Relaxed structures from a DFT study of interstitial Co at the Lomer edge dislocation in Ge (Fd-3m)

They can include metastable forms and reference structures, such as a clean host or a free molecule. Learned potentials proposed many of the starting structures, and made any amorphous part.

The defect in the perfect supercell (CoGe576, charge -1), relaxed in r2SCAN:
577
Lattice="20.8635 -19.6703 0 20.8635 19.6703 0 0 0 16.0607" pbc="T T T"
Ge 18.548 -10.658 -0.001
Ge 25.513 -10.646 -0.001
Ge 13.91 -9.838 -0.002
Ge 20.866 -9.837 -0.001
Ge 20.868 -7.378 0
Ge 16.229 -6.559 -0.001
Ge 23.187 -6.559 0.002
Ge 30.228 -6.508 0.031
Ge 16.228 -4.1 -0.001
Ge 23.184 -4.1 0.003
Ge 30.093 -4.067 0.042
Ge 32.439 -3.379 0.029
Ge 11.591 -3.279 -0.001
Ge 18.546 -3.281 0
Ge 25.501 -3.28 0.007
Ge 25.501 -0.822 0.003
Ge 13.909 0 -0.002
Ge 20.865 -0.001 0
Ge 27.82 -0.001 0.006
Ge 34.769 2.443 -0.001
Ge 27.819 2.457 0.002
Ge 23.183 3.278 -0.001
Ge 30.138 3.274 0.001
Ge 30.137 5.733 -0.001
Ge 11.591 6.566 0
Ge 32.455 6.553 -0.002
Ge 18.536 16.389 -0.001
Ge 33.544 -6.508 1.922
Ge 19.704 -16.392 2.005
Ge 19.707 -13.934 2.006
Ge 26.66 -13.933 2.006
Ge 15.068 -13.118 2.005
Ge 22.025 -13.113 2.006
Ge 15.07 -10.659 2.006
Ge 22.028 -10.654 2.006
Ge 28.978 -10.653 2.006
Ge 10.433 -9.837 2.005
Ge 17.388 -9.838 2.006
Ge 24.346 -9.832 2.005
Ge 10.434 -7.378 2.005
Ge 17.388 -7.379 2.006
Ge 24.359 -7.373 2.003
Ge 12.752 -6.558 2.006
Ge 19.707 -6.56 2.007
Ge 26.685 -6.557 1.993
Ge 5.796 -4.098 2.005
Ge 12.751 -4.1 2.006
Ge 19.705 -4.102 2.007
Ge 26.645 -4.098 2.026
Ge 8.114 -3.278 2.005
Ge 15.068 -3.28 2.006
Ge 22.023 -3.281 2.01
Ge 28.946 -3.257 2.049
Ge 35.93 -3.278 2.007
Ge 1.158 -0.821 2.005
Ge 8.114 -0.82 2.006
Ge 15.069 -0.821 2.006
Ge 22.024 -0.822 2.008
Ge 28.972 -0.807 2.025
Ge 35.929 -0.822 2.006
Ge 3.476 -0.001 2.005
Ge 10.432 0.001 2.006
Ge 17.387 -0.002 2.005
Ge 24.342 -0.001 2.01
Ge 31.303 -0.025 1.992
Ge 38.247 -0.001 2.006
Ge 31.297 2.44 2.003
Ge 3.478 2.458 2.006
Ge 10.433 2.46 2.005
Ge 17.387 2.456 2.003
Ge 24.342 2.457 2.007
Ge 38.25 2.456 2.006
Ge 5.795 3.279 2.006
Ge 12.751 3.281 2.005
Ge 19.705 3.277 2.004
Ge 26.66 3.279 2.009
Ge 33.612 3.272 2.005
Ge 12.752 5.739 2.004
Ge 19.705 5.736 2.001
Ge 26.66 5.737 2.005
Ge 33.614 5.731 2.006
Ge 8.114 6.559 2.006
Ge 15.071 6.559 1.997
Ge 22.023 6.557 2.003
Ge 28.979 6.555 2.006
Ge 15.064 9.016 1.984
Ge 22.023 9.015 2
Ge 28.979 9.014 2.005
Ge 10.431 9.836 2.008
Ge 17.382 9.838 1.998
Ge 24.341 9.836 2.003
Ge 17.383 12.296 1.984
Ge 24.343 12.294 2.002
Ge 19.703 13.111 1.997
Ge 26.66 13.113 2.004
Ge 19.702 15.569 2.003
Ge 22.02 16.39 2.004
Ge 31.263 -7.377 2.067
Ge 33.602 -4.068 2.065
Ge 13.888 12.308 3.918
Ge 20.864 -17.213 4.013
Ge 23.182 -16.392 4.013
Ge 16.228 -13.936 4.014
Ge 23.183 -13.933 4.014
Ge 18.546 -13.115 4.013
Ge 25.501 -13.112 4.014
Ge 11.592 -10.658 4.013
Ge 18.548 -10.657 4.014
Ge 25.502 -10.653 4.015
Ge 13.91 -9.838 4.013
Ge 20.866 -9.836 4.014
Ge 27.819 -9.83 4.015
Ge 13.91 -7.379 4.013
Ge 20.869 -7.378 4.013
Ge 27.801 -7.37 4.028
Ge 9.276 -6.558 4.012
Ge 16.228 -6.559 4.014
Ge 23.189 -6.558 4.012
Ge 9.274 -4.099 4.013
Ge 16.227 -4.101 4.014
Ge 23.173 -4.099 4.023
Ge 30.123 -4.089 4.041
Ge 37.088 -4.1 4.011
Ge 4.636 -3.278 4.012
Ge 11.591 -3.279 4.013
Ge 18.546 -3.283 4.014
Ge 25.486 -3.279 4.028
Ge 4.637 -0.82 4.013
Ge 11.592 -0.82 4.013
Ge 18.547 -0.825 4.012
Ge 25.499 -0.819 4.02
Ge 32.442 -0.806 4.027
Ge 39.408 -0.822 4.012
Ge -0.002 -0.001 4.013
Ge 6.955 0.001 4.013
Ge 13.91 0 4.013
Ge 20.864 -0.002 4.015
Ge 27.813 0.012 4.027
Ge 34.767 -0.003 4.015
Ge 6.956 2.459 4.013
Ge 13.911 2.458 4.012
Ge 20.865 2.456 4.012
Ge 27.815 2.466 4.022
Ge 34.771 2.455 4.014
Ge 9.274 3.28 4.013
Ge 16.23 3.276 4.01
Ge 23.183 3.277 4.014
Ge 30.139 3.271 4.012
Ge 37.089 3.276 4.013
Ge 9.275 5.738 4.012
Ge 16.229 5.734 4.003
Ge 23.184 5.736 4.01
Ge 30.137 5.731 4.012
Ge 11.593 6.559 4.013
Ge 18.546 6.556 4.008
Ge 25.501 6.557 4.013
Ge 32.455 6.554 4.013
Ge 11.592 9.017 4.011
Ge 18.545 9.015 4.003
Ge 25.502 9.015 4.01
Ge 13.908 9.845 3.986
Ge 20.864 9.835 4.007
Ge 27.82 9.835 4.011
Ge 20.866 12.294 4.003
Ge 27.822 12.293 4.01
Ge 16.217 13.111 3.986
Ge 23.184 13.113 4.009
Ge 23.182 15.572 4.011
Ge 18.543 16.389 4.013
Ge 30.108 -6.547 4.061
Ge 32.436 -3.257 4.06
Ge 19.703 -16.394 6.021
Ge 19.705 -13.935 6.021
Ge 26.661 -13.932 6.021
Ge 15.068 -13.115 6.021
Ge 22.023 -13.114 6.022
Ge 15.069 -10.657 6.021
Ge 22.024 -10.656 6.023
Ge 28.979 -10.651 6.022
Ge 10.433 -9.836 6.021
Ge 17.387 -9.837 6.021
Ge 24.341 -9.835 6.023
Ge 31.297 -9.829 6.021
Ge 10.434 -7.378 6.02
Ge 17.388 -7.378 6.021
Ge 24.332 -7.376 6.03
Ge 31.293 -7.37 6.042
Ge 12.751 -6.559 6.021
Ge 19.706 -6.559 6.021
Ge 26.645 -6.556 6.033
Ge 33.614 -6.558 5.955
Ge 5.797 -4.098 6.019
Ge 12.75 -4.1 6.021
Ge 19.701 -4.101 6.026
Ge 26.652 -4.097 6.033
Ge 33.605 -4.099 6.042
Ge 8.115 -3.278 6.02
Ge 15.068 -3.28 6.021
Ge 22.016 -3.28 6.029
Ge 28.969 -3.273 6.044
Ge 35.926 -3.282 6.02
Ge 1.159 -0.821 6.02
Ge 8.115 -0.82 6.021
Ge 15.069 -0.822 6.02
Ge 22.022 -0.821 6.024
Ge 28.973 -0.814 6.033
Ge 35.928 -0.823 6.022
Ge 3.477 0 6.021
Ge 10.433 0 6.021
Ge 17.389 -0.007 6.019
Ge 24.34 0.001 6.026
Ge 31.289 0.012 6.033
Ge 38.247 -0.004 6.02
Ge 17.39 2.449 6.014
Ge 3.478 2.459 6.021
Ge 10.434 2.459 6.02
Ge 24.34 2.459 6.024
Ge 31.29 2.466 6.03
Ge 38.249 2.455 6.021
Ge 5.796 3.28 6.021
Ge 12.752 3.278 6.02
Ge 19.706 3.276 6.018
Ge 26.657 3.285 6.028
Ge 33.612 3.277 6.023
Ge 12.752 5.737 6.019
Ge 19.707 5.734 6.014
Ge 26.658 5.741 6.024
Ge 33.614 5.735 6.022
Ge 8.116 6.56 6.02
Ge 15.07 6.558 6.008
Ge 22.025 6.556 6.017
Ge 28.978 6.556 6.02
Ge 15.066 9.019 5.997
Ge 22.026 9.014 6.013
Ge 28.978 9.014 6.019
Ge 17.386 9.835 6.009
Ge 24.344 9.836 6.017
Ge 17.382 12.294 5.997
Ge 24.35 12.294 6.013
Ge 19.703 13.112 6.007
Ge 26.666 13.114 6.017
Ge 19.705 15.571 6.018
Ge 22.023 16.391 6.019
Ge 20.864 -17.213 8.028
Ge 23.182 -16.392 8.029
Ge 16.227 -13.937 8.029
Ge 23.184 -13.933 8.029
Ge 18.545 -13.116 8.029
Ge 25.502 -13.112 8.029
Ge 11.592 -10.656 8.029
Ge 18.546 -10.657 8.03
Ge 25.503 -10.653 8.031
Ge 13.91 -9.836 8.029
Ge 20.864 -9.837 8.03
Ge 27.821 -9.832 8.032
Ge 13.911 -7.378 8.029
Ge 20.859 -7.378 8.033
Ge 27.819 -7.373 8.034
Ge 9.275 -6.558 8.028
Ge 16.229 -6.558 8.03
Ge 23.174 -6.558 8.037
Ge 9.273 -4.099 8.028
Ge 16.225 -4.1 8.031
Ge 23.178 -4.099 8.035
Ge 30.134 -4.097 8.047
Ge 37.088 -4.101 8.026
Ge 4.638 -3.278 8.027
Ge 11.591 -3.28 8.029
Ge 18.542 -3.281 8.032
Ge 25.496 -3.278 8.04
Ge 4.638 -0.819 8.028
Ge 11.592 -0.822 8.028
Ge 18.546 -0.823 8.029
Ge 25.499 -0.819 8.035
Ge 32.451 -0.822 8.033
Ge 39.407 -0.822 8.028
Ge -0.001 -0.002 8.028
Ge 6.956 0.001 8.028
Ge 13.91 -0.002 8.028
Ge 20.863 -0.001 8.031
Ge 27.816 0.003 8.04
Ge 34.77 -0.004 8.031
Ge 6.957 2.46 8.028
Ge 13.911 2.456 8.027
Ge 20.864 2.458 8.028
Ge 27.817 2.462 8.034
Ge 34.771 2.454 8.03
Ge 9.274 3.28 8.028
Ge 16.232 3.268 8.019
Ge 23.181 3.279 8.03
Ge 30.134 3.285 8.036
Ge 37.089 3.275 8.029
Ge 9.275 5.739 8.028
Ge 16.234 5.723 8.008
Ge 23.182 5.737 8.027
Ge 30.134 5.741 8.032
Ge 11.594 6.559 8.027
Ge 18.549 6.553 8.02
Ge 25.499 6.56 8.03
Ge 32.455 6.556 8.03
Ge 11.592 9.018 8.027
Ge 18.55 9.012 8.014
Ge 25.5 9.018 8.027
Ge 13.913 9.832 8.008
Ge 20.868 9.834 8.019
Ge 27.82 9.834 8.028
Ge 13.911 12.292 7.959
Ge 20.878 12.292 8.008
Ge 27.821 12.293 8.027
Ge 16.231 13.111 8.007
Ge 23.192 13.114 8.018
Ge 23.184 15.572 8.026
Ge 18.544 16.389 8.027
Ge 30.139 -6.557 8.052
Ge 32.455 -3.282 8.052
Ge 19.703 -16.394 10.036
Ge 19.706 -13.935 10.037
Ge 26.662 -13.931 10.037
Ge 15.068 -13.116 10.037
Ge 22.024 -13.114 10.037
Ge 15.069 -10.658 10.037
Ge 22.025 -10.655 10.038
Ge 28.981 -10.651 10.04
Ge 10.433 -9.836 10.037
Ge 17.387 -9.837 10.038
Ge 24.343 -9.834 10.039
Ge 10.434 -7.378 10.036
Ge 17.386 -7.378 10.039
Ge 24.343 -7.376 10.04
Ge 12.752 -6.558 10.037
Ge 19.703 -6.559 10.041
Ge 26.663 -6.559 10.044
Ge 33.609 -6.554 9.954
Ge 5.796 -4.098 10.036
Ge 12.75 -4.099 10.037
Ge 19.703 -4.101 10.039
Ge 26.659 -4.1 10.045
Ge 8.114 -3.279 10.036
Ge 15.067 -3.279 10.038
Ge 22.02 -3.28 10.042
Ge 35.929 -3.285 10.038
Ge 1.16 -0.82 10.035
Ge 8.114 -0.82 10.036
Ge 15.068 -0.821 10.037
Ge 22.022 -0.821 10.039
Ge 28.978 -0.82 10.045
Ge 35.929 -0.825 10.04
Ge 3.478 0 10.035
Ge 10.432 -0.001 10.036
Ge 17.387 -0.002 10.036
Ge 24.34 0 10.041
Ge 31.298 -0.003 10.043
Ge 38.247 -0.005 10.037
Ge 3.479 2.459 10.036
Ge 10.433 2.458 10.035
Ge 17.387 2.457 10.033
Ge 24.34 2.459 10.038
Ge 31.294 2.456 10.039
Ge 38.249 2.454 10.037
Ge 5.797 3.28 10.036
Ge 12.751 3.278 10.035
Ge 19.704 3.278 10.035
Ge 26.658 3.281 10.041
Ge 33.613 3.275 10.039
Ge 12.752 5.737 10.034
Ge 19.704 5.737 10.032
Ge 26.659 5.739 10.037
Ge 33.614 5.733 10.037
Ge 15.079 6.532 10.014
Ge 8.117 6.56 10.037
Ge 22.023 6.557 10.034
Ge 28.977 6.558 10.04
Ge 15.085 8.982 9.998
Ge 22.023 9.016 10.031
Ge 28.977 9.016 10.037
Ge 10.437 9.839 10.039
Ge 17.395 9.829 10.021
Ge 24.341 9.837 10.034
Ge 17.423 12.289 9.998
Ge 24.342 12.295 10.032
Ge 19.731 13.112 10.014
Ge 26.66 13.113 10.034
Ge 19.705 15.571 10.034
Ge 22.023 16.392 10.034
Ge 31.291 -7.373 10.062
Ge 33.608 -4.096 10.063
Ge 28.978 -3.28 10.057
Ge 14.029 12.209 11.828
Ge 20.864 -17.213 12.044
Ge 23.182 -16.392 12.044
Ge 16.228 -13.937 12.044
Ge 23.185 -13.933 12.044
Ge 18.546 -13.115 12.044
Ge 25.502 -13.112 12.045
Ge 11.592 -10.658 12.044
Ge 18.548 -10.657 12.045
Ge 25.506 -10.653 12.046
Ge 13.91 -9.838 12.045
Ge 20.866 -9.836 12.046
Ge 27.823 -9.83 12.049
Ge 13.91 -7.379 12.045
Ge 20.869 -7.378 12.047
Ge 27.833 -7.372 12.047
Ge 9.274 -6.557 12.043
Ge 16.227 -6.559 12.046
Ge 9.273 -4.099 12.044
Ge 16.227 -4.1 12.046
Ge 23.181 -4.099 12.048
Ge 4.635 -3.279 12.043
Ge 11.591 -3.279 12.045
Ge 18.545 -3.281 12.046
Ge 4.637 -0.82 12.043
Ge 11.591 -0.82 12.044
Ge 18.546 -0.822 12.044
Ge 25.501 -0.821 12.048
Ge 32.454 -0.835 12.047
Ge 39.41 -0.824 12.043
Ge 0 -0.002 12.043
Ge 6.955 0 12.044
Ge 13.909 0.001 12.044
Ge 20.864 -0.001 12.046
Ge 34.769 -0.007 12.049
Ge 6.956 2.459 12.044
Ge 13.909 2.459 12.044
Ge 20.864 2.458 12.043
Ge 27.818 2.459 12.047
Ge 34.772 2.452 12.045
Ge 9.274 3.279 12.043
Ge 16.228 3.277 12.041
Ge 23.182 3.279 12.045
Ge 30.139 3.272 12.05
Ge 37.09 3.274 12.045
Ge 9.277 5.737 12.043
Ge 16.228 5.735 12.038
Ge 23.182 5.737 12.042
Ge 30.137 5.732 12.046
Ge 11.594 6.562 12.043
Ge 18.545 6.557 12.039
Ge 25.5 6.558 12.044
Ge 32.455 6.553 12.045
Ge 18.545 9.015 12.037
Ge 25.5 9.016 12.042
Ge 13.929 9.772 12.006
Ge 20.863 9.835 12.039
Ge 27.818 9.836 12.044
Ge 20.865 12.294 12.037
Ge 27.819 12.294 12.043
Ge 16.293 13.116 12.006
Ge 23.183 13.114 12.04
Ge 23.18 15.572 12.043
Ge 18.541 16.387 12.043
Ge 23.188 -6.558 12.05
Ge 30.155 -6.557 12.091
Ge 30.141 -4.102 12.061
Ge 37.083 -4.096 12.052
Ge 25.499 -3.28 12.052
Ge 32.461 -3.296 12.091
Ge 27.818 0.001 12.051
Ge 11.586 9.022 12.052
Ge 33.771 -6.673 13.759
Ge 38.246 -0.005 14.049
Ge 17.387 2.456 14.049
Ge 19.704 5.737 14.048
Ge 8.117 6.561 14.049
Ge 15.069 6.56 14.046
Ge 22.023 6.557 14.049
Ge 22.022 9.016 14.047
Ge 17.384 9.837 14.044
Ge 24.341 9.836 14.049
Ge 24.343 12.295 14.048
Ge 19.701 13.112 14.045
Ge 26.66 13.114 14.05
Ge 19.704 -16.393 14.051
Ge 19.708 -13.934 14.052
Ge 26.664 -13.933 14.051
Ge 15.068 -13.118 14.052
Ge 22.026 -13.113 14.052
Ge 15.07 -10.659 14.052
Ge 22.029 -10.654 14.053
Ge 28.992 -10.651 14.051
Ge 10.433 -9.837 14.051
Ge 17.387 -9.838 14.052
Ge 24.347 -9.833 14.054
Ge 31.302 -9.802 14.063
Ge 10.433 -7.378 14.051
Ge 17.389 -7.379 14.053
Ge 24.355 -7.374 14.058
Ge 31.403 -7.347 14.054
Ge 12.75 -6.558 14.052
Ge 19.707 -6.559 14.054
Ge 26.677 -6.558 14.058
Ge 33.619 -4.214 14.055
Ge 5.795 -4.098 14.051
Ge 12.75 -4.1 14.052
Ge 19.705 -4.1 14.054
Ge 26.659 -4.099 14.058
Ge 8.113 -3.278 14.051
Ge 15.068 -3.279 14.053
Ge 22.023 -3.28 14.056
Ge 28.974 -3.277 14.061
Ge 35.9 -3.298 14.063
Ge 1.158 -0.821 14.051
Ge 8.114 -0.819 14.051
Ge 15.069 -0.821 14.052
Ge 22.024 -0.822 14.053
Ge 28.978 -0.82 14.057
Ge 35.932 -0.836 14.051
Ge 3.476 -0.001 14.051
Ge 10.432 0.001 14.052
Ge 17.387 -0.002 14.051
Ge 24.342 -0.001 14.055
Ge 31.302 -0.017 14.057
Ge 31.297 2.445 14.057
Ge 3.478 2.458 14.051
Ge 10.433 2.46 14.052
Ge 24.342 2.457 14.053
Ge 38.251 2.453 14.051
Ge 5.795 3.279 14.051
Ge 12.75 3.282 14.052
Ge 19.705 3.278 14.05
Ge 26.66 3.278 14.055
Ge 33.613 3.271 14.053
Ge 12.75 5.741 14.052
Ge 26.659 5.737 14.052
Ge 33.614 5.73 14.052
Ge 28.978 6.555 14.052
Ge 15.065 9.02 14.055
Ge 28.978 9.014 14.051
Ge 17.381 12.295 14.054
Ge 19.7 15.57 14.052
Ge 22.018 16.39 14.051
Co 32.736 -5.941 15.612
Ge 13.869 12.322 15.946
Ge 27.89 -7.36 16.047
Ge 32.462 -0.891 16.046
Ge 20.865 -17.212 16.059
Ge 23.183 -16.391 16.059
Ge 16.227 -13.941 16.059
Ge 23.188 -13.931 16.059
Ge 18.545 -13.117 16.059
Ge 25.506 -13.107 16.058
Ge 11.592 -10.658 16.059
Ge 27.834 -9.822 16.056
Ge 13.911 -7.379 16.059
Ge 9.274 -6.557 16.059
Ge 9.273 -4.099 16.059
Ge 37.082 -4.103 16.057
Ge 4.635 -3.278 16.058
Ge 4.636 -0.82 16.059
Ge 11.591 -0.82 16.059
Ge 18.547 -0.822 16.059
Ge 39.406 -0.822 16.058
Ge 6.955 0.001 16.059
Ge 34.766 -0.019 16.055
Ge 6.956 2.46 16.059
Ge 13.909 2.459 16.058
Ge 20.864 2.457 16.058
Ge 9.273 3.282 16.059
Ge 16.228 3.277 16.056
Ge 37.086 3.27 16.058
Ge 9.274 5.741 16.058
Ge 16.227 5.734 16.052
Ge 23.182 5.736 16.057
Ge 18.545 6.558 16.054
Ge 25.5 6.557 16.059
Ge 11.592 9.024 16.059
Ge 18.543 9.017 16.053
Ge 25.5 9.016 16.057
Ge 20.862 9.836 16.054
Ge 27.819 9.835 16.058
Ge 13.898 9.869 16.052
Ge 20.866 12.295 16.051
Ge 27.819 12.293 16.057
Ge 16.192 13.112 16.052
Ge 23.183 13.114 16.055
Ge 23.181 15.572 16.057
Ge 20.86 19.669 16.059
